Relaxed surfaces of PdAlTe3Ir2Ge2 (P21/c)

Miller indices refer to the conventional cell with roughly a = 19.4 Å, b = 6.4 Å, c = 6.5 Å, beta = 116.2°. A slab's termination, or an adsorbate's site, needn't be the most stable one. Unless it was free, the lattice is the bulk crystal's, which may come from another functional.

A (100) slab with CO added as an adsorbate (Al4CGe8Ir8OPd4Te12), relaxed in HSE06+D4 with the first 18 atoms held:
38
Lattice="6.398 0 0 0 6.5127 0 0 0 30.0394" pbc="T T F"
Te 2.748 1.832 5.451
Te 0.451 5.089 5.451
Pd 0.147 0.813 6.811
Pd 3.052 4.069 6.811
Al 0.825 3.146 7.118
Al 2.374 6.402 7.118
Ge 5.419 0.102 8.816
Ge 4.178 3.358 8.816
Ir 6.318 2.333 9.226
Ir 3.279 5.589 9.226
Te 2.41 1.546 9.9
Te 0.789 4.803 9.9
Te 5.609 2.229 11.808
Te 3.988 5.486 11.808
Ir 3.139 1.436 12.489
Ir 0.06 4.693 12.489
Ge 0.955 0.423 12.91
Ge 2.244 3.68 12.91
Ge 4.161 0.698 14.599
Ge 5.437 3.958 14.597
Ir 3.261 2.939 15.014
Ir 6.341 6.196 15.02
Te 0.8 2.143 15.654
Te 2.408 5.402 15.665
Te 3.995 2.821 17.549
Te 5.616 6.078 17.569
Ir 0.073 2.051 18.189
Ir 3.159 5.285 18.199
Ge 2.213 0.994 18.617
Ge 1.016 4.258 18.619
Al 5.476 1.248 20.226
Al 4.123 4.364 20.268
Pd 3.345 0.262 20.619
Pd 0.107 3.423 20.753
Te 2.734 2.631 21.609
Te 5.818 5.792 21.883
C 6.024 2.609 22.512
O 5.946 2.428 23.626
